Relaxed surfaces of Bi3VO7 (P-1)

Miller indices refer to the conventional cell with roughly a = 5.6 Å, b = 8.4 Å, c = 14.2 Å, alpha = 81.1°, beta = 87.7°, gamma = 88.7°. A slab's termination, or an adsorbate's site, needn't be the most stable one. Unless it was free, the lattice is the bulk crystal's, which may come from another functional.

A (010) slab (24 Bi, 56 O and 8 V atoms), relaxed in r2SCAN:
88
Lattice="5.735 0 0 -0.8504 14.1808 0 0 0 33.5206" pbc="T T F"
O 4.012 13.127 8.111
O 3.932 6.952 8.285
O 2.531 10.736 8.509
V 3.781 11.81 9.029
Bi 1.017 9.297 9.178
O -0.455 10.954 9.381
V 3.846 6.925 9.883
Bi 1.616 3.954 10.159
O 3.604 5.207 10.443
O 2.459 7.831 10.353
O 5.259 7.781 10.511
O 3.287 12.468 10.589
Bi 4.417 0.699 10.697
O 0.134 2.533 11.144
O 1.352 10.054 11.141
O 2.81 2.576 11.25
Bi 0.822 12.187 11.409
O 0.825 5.096 11.713
Bi 3.456 10.078 12.093
O 0.024 0.081 12.205
O 2.922 0.059 12.211
Bi 4.573 4.341 12.371
Bi 0.747 7.411 12.446
Bi 1.546 1.683 12.819
O 4.531 6.457 13.02
O -0.511 11.551 13.018
O 2.245 11.621 13.041
O 2.528 8.899 13.605
O -0.382 8.89 13.848
Bi 3.4 13.559 13.929
O 3.953 1.573 14.052
O 0.131 3.847 14.378
O 2.919 4.005 14.53
O 1.537 6.43 14.573
Bi 0.614 10.687 14.592
Bi 3.768 7.574 14.727
O 1.3 13.383 15.043
V 1.472 4.768 15.077
Bi 4.357 2.701 15.723
O 4.383 11.267 15.738
O 0.083 0.853 16.027
V 1.576 0.105 16.397
O 1.377 4.642 16.708
O 2.948 9.089 16.725
O 2.713 1.329 16.795
O 4.284 5.776 16.812
V 4.085 10.313 17.123
O -0.157 9.565 17.493
Bi 1.303 7.717 17.798
O 0.427 13.332 17.783
V 4.188 5.65 18.444
O 3.51 11.216 18.478
Bi 1.893 2.844 18.793
O 4.124 3.988 18.948
Bi 4.196 13.912 18.929
O 2.741 6.413 18.99
O -0.206 6.571 19.142
O 1.707 8.845 19.469
Bi 1.41 11.04 19.592
O 0.308 1.528 19.672
O 3.132 1.519 19.915
O 1.13 3.961 20.501
O -0.414 13.048 20.503
O 2.565 12.977 20.48
Bi 4.114 8.735 20.702
Bi 4.914 3.007 21.075
Bi 1.087 6.077 21.149
O -0.098 10.337 21.315
O 2.738 10.359 21.31
Bi 2.204 0.34 21.428
O 4.836 5.322 21.807
Bi 3.988 12.411 22.112
O 2.851 7.842 22.271
O 4.308 0.364 22.38
O -0.209 7.885 22.377
Bi 1.243 9.719 22.824
O 1.523 12.131 22.931
O 0.401 2.637 23.01
O 2.057 5.211 23.078
O 3.201 2.587 23.167
Bi 4.045 6.464 23.362
V 1.815 3.493 23.638
O -0.47 13.645 24.139
Bi 4.644 1.121 24.342
V 1.03 12.788 24.492
O 2.279 13.863 25.011
O 1.729 3.466 25.236
O 0.798 11.472 25.41

A (01-2) slab (36 Bi, 84 O and 12 V atoms), relaxed in r2SCAN:
132
Lattice="5.735 0 0 -1.3677 23.7568 0 0 0 31.0875" pbc="T T F"
O 2.716 10.576 7.378
Bi 1.32 12.167 7.471
O 0.094 10.339 7.59
O 0.985 6.028 7.817
Bi 1.739 8.701 7.751
O 3.367 15.76 8.217
O 3.757 8.117 8.527
O 3.174 13.025 8.556
Bi 4.312 10.835 9.083
O 0.391 3.584 9.225
V 0.872 5.28 9.254
V 3.403 14.607 9.333
O 0.37 12.214 9.355
Bi 1.234 0.46 9.451
O 1.338 22.559 9.834
O 1.755 9.017 9.945
O 4.433 22.531 10.029
O 2.361 5.46 10.133
O 5.388 6.001 10.292
O 4.872 14.841 10.316
O 2.1 14.944 10.445
Bi 0.483 16.689 10.444
Bi 3.686 7.427 10.462
Bi 4.444 3.236 10.592
Bi -0.048 20.908 10.599
O 5.218 1.218 10.65
O 4.956 9.32 10.903
O 1.732 18.646 11.028
O 2.403 1.127 11.094
O 4.062 12.152 11.292
O 4.429 17.808 11.253
V 0.854 9.365 11.423
Bi 0.292 13.06 11.422
Bi 2.711 23.188 11.422
O 3.756 20.468 11.747
V 3.199 18.83 11.892
O 1.234 10.925 12.081
O -0.187 3.728 12.315
O 0.848 16.135 12.429
O 0.542 21.819 12.432
O 1.158 8.159 12.504
O 2.596 3.62 12.612
Bi 1.33 5.381 12.587
Bi 2.878 15.382 12.908
Bi 1.702 1.769 13.037
Bi 3.35 11.729 13.21
O 2.11 13.472 13.35
O 3.682 0.969 13.441
O 3.879 8.933 13.547
O 2.917 18.368 13.504
O 3.585 6.134 13.639
O -0.722 13.088 13.623
V -0.024 21.853 14.11
O -1.311 22.959 14.28
Bi 4.346 4.039 14.414
Bi 0.358 17.41 14.432
V 3.713 7.649 14.524
O 0.594 4.977 14.59
O -0.508 20.335 14.659
O 1.903 15.814 14.806
O -0.884 15.691 14.91
O 1.275 22.379 15.072
Bi 0.259 13.934 15.303
Bi 4.141 0.407 15.403
O 5.551 2.238 15.439
O 2.561 2.094 15.542
O 2.323 7.868 15.545
O 5.069 7.725 15.648
Bi 0.744 9.556 15.684
Bi 3.258 19.785 15.784
O 2.242 11.34 16.015
O 4.401 18.028 16.177
O 1.613 17.905 16.281
O 4.025 13.384 16.429
O 4.291 4.985 16.498
V 1.171 2.313 16.563
Bi 0.538 5.923 16.674
Bi 3.159 16.309 16.656
O 4.828 10.76 16.808
V 3.541 11.866 16.978
O 1.3 3.828 17.449
O 1.006 1.029 17.54
O 4.239 20.631 17.465
O 1.202 8.993 17.646
O 0.6 15.351 17.583
O 1.407 20.247 17.738
Bi 0.167 21.99 17.878
Bi 3.182 8.193 18.05
Bi 0.639 18.337 18.179
Bi 3.554 4.581 18.5
O 2.289 6.342 18.476
O 3.726 1.803 18.583
O 2.975 11.9 18.655
O 2.669 17.584 18.658
O 5.071 6.234 18.773
O 2.283 22.794 19.006
V 0.317 14.889 19.196
O -0.239 13.25 19.34
V 4.03 0.597 19.664
Bi 0.806 10.531 19.666
Bi 3.225 20.659 19.665
O -0.912 15.911 19.835
O -0.545 21.567 19.796
O 2.482 8.835 19.994
O 1.784 15.073 20.06
O 5.663 0.642 20.184
O -0.334 8.744 20.437
Bi 0.441 6.726 20.495
Bi 3.565 12.811 20.488
Bi 1.198 2.535 20.625
Bi 3.033 17.03 20.644
O 1.417 18.775 20.643
O 5.231 3.961 20.796
O 4.38 18.878 20.772
O 2.523 4.502 20.954
O 3.13 0.945 21.142
O 4.819 11.188 21.058
O 2.179 11.159 21.253
Bi 3.65 9.502 21.637
O 3.147 21.505 21.732
V 4.013 4.682 21.834
V 0.114 19.112 21.755
O 4.494 6.379 21.863
Bi -0.795 22.884 22.004
O 0.342 20.694 22.532
O 1.127 1.845 22.56
O 0.15 17.959 22.87
Bi 3.146 1.261 23.336
O 3.899 3.934 23.27
O 3.423 23.38 23.498
Bi 2.197 21.552 23.616
O 0.8 23.143 23.71

A (01-1) slab (24 Bi, 56 O and 8 V atoms), relaxed in r2SCAN with the first 44 atoms held:
88
Lattice="5.735 0 0 -1.1091 17.5984 0 0 0 29.7537" pbc="T T F"
V 0.281 16.877 12.109
O 1.133 10.718 12.179
O 0.111 0.404 12.311
O 2.542 3.459 12.335
O -0.187 3.553 12.272
Bi 0.543 7.49 12.281
O 4.286 6.535 12.351
O 3.111 13.302 12.483
Bi 4.15 1.846 12.822
Bi 3.14 10.172 12.909
O -0.221 15.4 12.851
O 1.641 17.49 12.961
V 1.191 4.004 13.261
O 1.317 5.723 13.587
Bi 0.626 12.585 13.648
O 2.334 8.459 13.825
Bi 3.624 15.307 14.092
O 5.192 8.241 14.224
Bi 3.566 6.791 14.345
O 2.17 11.198 14.539
O 1.121 3.154 14.661
O -0.651 11.121 14.668
O 4.022 4.122 15.093
O 4.685 13.754 15.086
O 1.864 13.677 15.214
Bi 1.577 0.486 15.409
O 4.577 16.634 15.529
Bi 0.41 9.568 15.662
O 1.7 16.417 15.928
Bi 3.408 12.29 16.106
O 3.826 1.554 16.166
V 3.952 3.273 16.493
O 2.394 7.385 16.793
Bi 0.894 14.704 16.845
Bi 0.994 5.431 16.932
O 4.255 9.475 16.903
O 0.923 11.573 17.27
O 0.857 0.742 17.402
O 2.601 3.818 17.419
O 5.032 6.872 17.442
O 5.33 3.724 17.482
Bi 3.491 17.386 17.473
V 3.753 7.998 17.645
O 2.901 14.157 17.575
Bi 4.094 2.685 7.649
O 3.575 9.052 8.283
O 2.707 1.176 8.379
O 5.447 1.208 8.358
Bi 1.351 5.645 8.67
O 2.41 3.799 8.809
O 5.406 3.869 8.893
O 3.248 6.501 9.446
Bi 2.787 17.382 9.64
Bi 1.179 2.1 9.686
V 3.612 8.323 9.716
O 2.425 12.326 9.985
Bi 0.79 10.954 10.131
O 3.561 14.895 10.318
O 0.723 16.955 10.431
O 5.11 8.658 10.514
O 0.548 5.776 10.573
O 2.361 8.966 10.689
O 3.886 1.58 10.782
Bi 4.26 4.895 10.799
O -0.591 12.505 10.768
V 3.573 13.313 10.842
V 0.461 11.562 18.911
Bi 0.883 2.382 18.954
O 1.257 5.697 18.971
O 4.625 12.37 18.986
O 1.674 15.909 19.065
O 4.595 1.501 19.181
O 4.659 16.217 19.24
O 3.311 7.92 19.323
O 0.473 9.98 19.436
Bi 3.244 13.922 19.623
O 1.609 12.549 19.769
V 0.422 16.553 20.038
Bi 3.965 5.176 20.067
Bi 1.247 7.493 20.114
O 1.896 0.776 20.307
O 5.472 3.408 20.86
O 2.733 3.477 20.945
Bi 3.792 1.632 21.083
O -0.304 6.068 21.395
O 2.436 6.1 21.375
O 0.46 15.823 21.471
Bi 1.049 4.592 22.105
